Relaxed point defects in ZrSc3C3 (I4132)

Each is one defect in a periodic cell, named by the atoms that it adds and removes. Nearby atoms may have rearranged, and its site needn't be the most stable one. Unless it was free, the lattice is the bulk crystal's, which may come from another functional.

One interstitial H atom (C24HSc24Zr8, net moment 5.8 μB), relaxed in PBEsol with the lattice free:
57
Lattice="-9.3472 -0.0031 0.0031 -0.0031 -9.3472 -0.0031 -0.0031 0.0031 9.3472" pbc="T T T"
C -3.508 -8.155 1.138
C -5.841 -5.867 1.143
Sc -1.169 -3.399 1.051
Sc -8.18 -1.286 1.059
Sc -1.283 -8.289 1.156
Sc -5.731 -8.176 1.249
Sc -8.07 -5.734 1.169
C -8.202 -3.51 1.191
Zr -5.839 -3.508 1.161
C -3.482 -3.529 1.164
Zr -3.505 -1.17 1.163
C -1.145 -1.171 1.185
C -5.866 -1.148 1.163
Sc -3.612 -5.842 1.276
Sc -3.616 -3.506 3.392
Sc -5.733 -1.166 3.388
C -5.867 -8.206 3.5
Zr -3.51 -8.182 3.498
C -1.142 -8.181 3.472
C -8.199 -5.846 3.482
Zr -5.842 -5.85 3.503
C -3.48 -5.82 3.5
Sc -8.066 -3.618 3.505
C -5.841 -3.482 3.528
C -3.503 -1.192 3.522
Sc -1.276 -1.058 3.499
Sc -8.173 -8.075 3.616
Sc -1.166 -5.956 3.609
Sc -3.502 -5.952 5.724
C -8.155 -8.209 5.841
Zr -1.168 -8.179 5.84
Sc -5.836 -8.07 5.752
Zr -8.177 -5.847 5.841
C -1.189 -5.822 5.836
Sc -5.949 -3.623 5.845
C -8.178 -3.488 5.819
C -1.167 -1.194 5.813
Sc -3.391 -1.062 5.835
C -3.528 -8.181 5.858
C -5.816 -5.848 5.863
Sc -1.059 -3.508 5.949
Sc -8.291 -1.176 5.948
Sc -8.266 -8.188 8.064
Sc -1.055 -5.848 8.066
C -3.53 -1.166 8.149
Sc -3.422 -8.291 8.166
H -5.844 -8.181 8.174
C -1.17 -8.155 8.196
C -8.177 -5.87 8.202
Sc -5.954 -5.758 8.182
Zr -8.175 -3.509 8.176
C -5.818 -3.507 8.151
C -1.195 -3.532 8.174
Zr -1.17 -1.164 8.175
C -8.157 -1.15 8.177
Sc -3.512 -3.391 8.282
Sc -5.849 -1.256 8.287
